Relaxed structures: P-3m1 ZrTe2(0001) on Pm-3m TiIr3(111)

7 cells of ZrTe2(0001) on 4 of TiIr3(111), with [41-50] along [10-1]; the film is strained by +2.9% and +2.9% in the plane and −2.9% along its normal. The learned potential PET-MAD placed the film on the substrate, for up to three pairs of terminations. DFT then relaxed up to 6 Å on each side of the interface, with the rest of the substrate held and the rest of the film rigid, and the same atoms of each slab alone.

The interface (72 Ir, 28 Te, 24 Ti and 14 Zr atoms), relaxed in r2SCAN+rVV10:
138
Lattice="10.8634 0 0 -5.4317 9.408 0 0 0 38.4" pbc="T T F"
Ir -0.001 1.583 7.518
Ir 5.431 1.583 7.518
Ir -1.341 3.908 7.519
Ir 1.342 3.908 7.519
Ir 4.091 3.908 7.519
Ir 6.774 3.908 7.519
Ir -2.717 6.287 7.518
Ir 2.715 6.287 7.518
Ir -4.057 8.612 7.519
Ir -1.374 8.612 7.519
Ir 1.375 8.612 7.519
Ir 4.058 8.612 7.519
Ti 2.719 1.567 7.616
Ti 8.15 1.567 7.616
Ti 0.003 6.271 7.616
Ti 5.434 6.271 7.616
Ti -0.005 3.139 9.634
Ti 5.427 3.139 9.634
Ti -2.721 7.843 9.634
Ti 2.711 7.843 9.634
Ir 1.356 0.784 9.691
Ir 4.077 0.782 9.69
Ir 6.788 0.784 9.691
Ir 9.509 0.782 9.69
Ir 2.717 3.139 9.689
Ir 8.149 3.139 9.689
Ir -1.36 5.488 9.691
Ir 1.361 5.486 9.69
Ir 4.072 5.488 9.691
Ir 6.793 5.486 9.69
Ir 0.001 7.843 9.689
Ir 5.433 7.843 9.689
Ti 0 0 11.909
Ir 2.716 0 11.909
Ti 5.432 0 11.909
Ir 8.148 0 11.909
Ir -1.358 2.352 11.909
Ir 1.358 2.352 11.909
Ir 4.074 2.352 11.909
Ir 6.79 2.352 11.909
Ti -2.716 4.704 11.909
Ir 0 4.704 11.909
Ti 2.716 4.704 11.909
Ir 5.432 4.704 11.909
Ir -4.074 7.056 11.909
Ir -1.358 7.056 11.909
Ir 1.358 7.056 11.909
Ir 4.074 7.056 11.909
Ir 0.012 1.563 14.133
Ti 2.718 1.568 14.115
Ir 5.432 1.562 14.137
Ti 8.153 1.563 14.09
Ir -1.354 3.912 14.125
Ir 1.367 3.915 14.136
Ir 4.073 3.911 14.136
Ir 6.79 3.919 14.122
Ir -2.708 6.271 14.121
Ti 0.004 6.274 14.088
Ir 2.719 6.268 14.128
Ti 5.43 6.27 14.089
Ir -4.07 8.627 14.14
Ir -1.356 8.629 14.132
Ir 1.363 8.624 14.13
Ir 4.08 8.622 14.127
Ir 9.524 0.773 16.345
Ti -0.001 3.149 16.336
Ti 5.455 3.131 16.333
Ir 8.161 3.138 16.328
Ir -1.361 5.488 16.326
Ir 1.371 5.481 16.349
Ir 4.062 5.476 16.343
Ir 6.794 5.477 16.326
Ti -2.723 7.822 16.333
Ti 2.722 7.836 16.345
Ir 5.436 7.849 16.349
Ir 0.003 7.855 16.342
Ir 1.361 0.775 16.388
Ir 4.082 0.782 16.386
Ir 6.782 0.775 16.352
Ir 2.718 3.139 16.389
Ti -2.704 4.693 18.441
Ir -1.335 2.372 18.486
Ir 6.791 2.354 18.488
Ir -0.007 4.694 18.487
Ti 2.721 4.719 18.471
Ir 5.455 4.676 18.483
Ir -4.059 7.047 18.488
Ir -1.381 7.054 18.478
Ir 1.358 7.053 18.503
Ir 4.083 7.052 18.504
Ti 0.023 9.393 18.471
Ir 2.722 9.406 18.503
Ti 5.429 9.39 18.47
Ir 4.103 2.315 18.634
Ir 1.386 2.389 18.63
Ir -2.754 9.404 18.63
Zr 2.728 1.564 20.846
Te -0.141 2.196 20.857
Te 4.715 3.733 20.857
Te -1.831 8.165 20.855
Te 7.331 0.611 20.966
Te 1.251 6.042 20.965
Te 5.015 7.462 20.967
Te 8.147 4.7 21.237
Zr 9.664 0.136 22.808
Zr 3.44 5.673 22.803
Zr 0.49 8.303 22.801
Zr 6.704 2.785 22.886
Zr -0.332 4.416 22.878
Zr -3.645 6.909 22.88
Te 4.807 1.108 24.09
Te 2.056 3.627 24.111
Te -4.162 9.377 24.102
Te 9.05 2.469 24.465
Te 5.767 5.046 24.471
Te -1.225 6.596 24.47
Te 2.718 7.833 24.537
Te 7.37 0.672 27.555
Te 0.387 2.016 27.555
Te 4.266 3.36 27.555
Te 8.146 4.704 27.555
Te 1.162 6.048 27.555
Te 5.042 7.392 27.555
Te -1.941 8.736 27.555
Zr 9.706 0.22 29.259
Zr 2.723 1.564 29.259
Zr 6.603 2.908 29.259
Zr -0.381 4.252 29.259
Zr 3.499 5.596 29.259
Zr -3.485 6.94 29.259
Zr 0.395 8.284 29.259
Te 5.043 1.125 30.967
Te 8.923 2.469 30.967
Te 1.939 3.812 30.967
Te 5.819 5.157 30.967
Te -1.165 6.5 30.967
Te 2.715 7.844 30.967
Te -4.269 9.188 30.967

The strained slab of P-3m1 ZrTe2(0001) alone (28 Te and 14 Zr atoms), relaxed in r2SCAN+rVV10:
42
Lattice="10.8634 0 0 -5.4317 9.408 0 0 0 24" pbc="T T F"
Te 7.361 0.664 6.979
Te 0.378 2.007 6.98
Te 4.254 3.353 6.982
Te 8.138 4.696 6.98
Te 1.153 6.04 6.981
Te 5.032 7.381 6.979
Te -1.951 8.726 6.98
Zr 9.691 0.204 8.686
Zr 2.706 1.546 8.693
Zr 6.587 2.894 8.69
Zr -0.398 4.236 8.693
Zr 3.482 5.58 8.693
Zr -3.501 6.923 8.692
Zr 0.379 8.27 8.69
Te 5.032 1.113 10.398
Te 8.911 2.453 10.399
Te 1.927 3.799 10.4
Te 5.809 5.144 10.401
Te -1.175 6.489 10.398
Te 2.705 7.833 10.398
Te -4.28 9.176 10.398
Te 7.374 0.676 13.609
Te 0.39 2.02 13.609
Te 4.27 3.364 13.609
Te -2.714 4.708 13.609
Te 1.166 6.053 13.609
Te 5.046 7.396 13.609
Te -1.938 8.741 13.609
Zr 9.71 0.224 15.313
Zr 2.726 1.568 15.313
Zr 6.606 2.912 15.313
Zr -0.378 4.256 15.313
Zr 3.502 5.6 15.313
Zr -3.481 6.944 15.313
Zr 0.399 8.288 15.313
Te 5.047 1.129 17.021
Te 8.927 2.473 17.021
Te 1.943 3.817 17.021
Te 5.823 5.161 17.021
Te -1.161 6.505 17.021
Te 2.719 7.849 17.021
Te -4.265 9.193 17.021
